Trigonal ZnSb4Te7 from first principles

ZnSb4Te7 was derived from MgSb4Te7 (P-3m1; itself a constructed crystal) by replacing Mg by Zn.

VASP relaxed the cell in r2SCAN+rVV10, with PBE PAW potentials (Zn, Sb, Te), a 450 eV cutoff, Gaussian smearing of 0.1 eV. That geometry also served for the hybrid HSE06 (VASP).

Computing times, on virtual CPUs of a shared AMD EPYC server
Method | k-points | One run
r2SCAN+rVV10 (VASP) | 8×8×1 | 4.8 min on 12 CPUs
HSE06 (VASP) | 8×8×1 | 16 min on 8 CPUs
One run is the wall time to compute the 12-atom cell from scratch, at fixed geometry with those k-points, plus any analysis of its bands, orbitals and charges, which differs between methods. HSE06 (VASP) takes its exact exchange from every second k-point along each axis.

Spin-orbit coupling is left out of the properties listed below, though the crystal holds Sb and Te.

The crystal is trigonal (P-3m1). Its primitive cell in extended XYZ format, in Å:
12
Lattice="4.2626 0 0 -2.1313 3.6915 0 0 0 23.8133" pbc="T T T"
Zn 0 0 0
Sb 0 2.461 3.542
Sb 2.131 1.231 20.272
Sb 0 2.461 9.919
Sb 2.131 1.231 13.894
Te 0 0 11.907
Te 0 0 5.231
Te 0 0 18.582
Te 0 2.461 15.609
Te 2.131 1.231 8.205
Te 0 2.461 22.294
Te 2.131 1.231 1.52

Zn has 6 Te at 2.89 Å; Sb has 6 Te at 2.99 to 3.19 Å.

Property | Method and value
Band gap (eV) | r2SCAN+rVV10 gives 0.05, HSE06 gives 0.24
Formation energy (eV/atom) | r2SCAN+rVV10 gives −0.153
Volume per atom (Å³) | r2SCAN+rVV10 gives 31.23